Relaxed structures: In0.875Al0.125As/In0.625Al0.375As0.6875Sb0.3125 on In0.875Al0.125As(001)

Each layer is strained to the substrate's lattice, and an alloy is one quasirandom cell.

A superlattice of the two layers (Al12As42In36Sb6), relaxed in r2SCAN:
96
Lattice="8.5334 0 0 0 8.5334 0 0 0 36.3924" pbc="T T T"
In 4.261 0.006 0.615
Al 4.26 4.24 0.626
In 0.008 0.082 0.738
In 0.01 4.17 0.777
As 2.273 4.229 2.144
As 6.263 4.238 2.116
As 2.167 0.03 2.223
As 6.368 0.021 2.199
In 6.352 2.149 3.733
In 2.159 6.379 3.689
In 6.373 6.378 3.675
In 2.183 2.149 3.781
As 8.527 6.388 5.202
As 4.292 2.132 5.348
As 8.511 2.142 5.258
As 4.272 6.399 5.251
In 4.293 4.3 6.825
In 8.506 4.289 6.791
In 4.291 8.498 6.828
In 8.505 8.509 6.795
As 2.125 4.272 8.298
As 2.135 8.531 8.32
As 6.407 4.375 8.396
As 6.393 8.428 8.417
In 2.156 2.148 9.841
In 6.38 2.147 9.838
In 2.152 6.389 9.845
Al 6.383 6.388 9.842
As 8.43 6.412 11.23
As 0 2.124 11.331
As 4.371 6.307 11.327
As 4.27 2.233 11.425
Al 4.29 4.295 12.813
In 8.511 4.299 12.79
In 4.288 8.511 12.829
In 8.509 8.504 12.828
As 2.219 4.307 14.203
As 6.314 4.286 14.259
As 2.13 8.512 14.338
As 6.401 8.529 14.391
In 2.121 2.184 15.784
In 6.412 2.18 15.846
In 2.133 6.367 15.858
In 6.399 6.368 15.885
As 4.248 2.243 17.328
As 0.019 2.155 17.409
As 4.256 6.316 17.409
As 0.009 6.397 17.452
Al 4.258 4.247 18.743
Al 0.013 0.023 18.761
In 4.244 0.046 18.786
Al 0.005 4.262 18.756
As 6.387 4.241 20.045
As 2.142 4.243 20.066
As 2.018 0.044 20.226
As 6.505 0.048 20.16
In 2.169 6.353 21.642
In 6.367 6.379 21.589
In 6.414 2.183 21.715
In 2.108 2.209 21.764
As 4.29 6.378 23.189
As 4.283 2.164 23.278
As 8.502 2.287 23.335
Sb 8.51 6.296 23.33
In 4.274 8.5 24.746
In 0 0.118 24.799
In 4.356 4.308 24.848
Al 8.423 4.181 24.896
Sb 2.027 4.315 26.425
As 6.51 4.32 26.436
Sb 2.137 8.477 26.535
Sb 6.403 8.47 26.533
Al 6.554 6.263 27.983
In 6.439 2.243 28.088
Al 1.975 6.358 28.085
In 2.11 2.169 28.182
Sb 4.288 6.26 29.41
As 4.298 2.26 29.604
As 8.504 6.37 29.576
As 8.513 2.128 29.741
In 4.296 0.042 30.979
Al 8.531 4.272 31.009
Al 8.512 8.498 31.022
Al 4.273 4.194 31.06
As 2.134 4.242 32.33
As 6.403 4.244 32.346
As 2.062 0.002 32.401
As 6.48 0.001 32.455
In 2.23 6.362 33.893
In 6.306 6.352 33.922
In 2.12 2.153 33.965
In 6.413 2.163 33.988
As 0.007 2.143 35.527
As 4.259 2.229 35.541
Sb 0.011 6.378 35.526
As 4.258 6.286 35.578
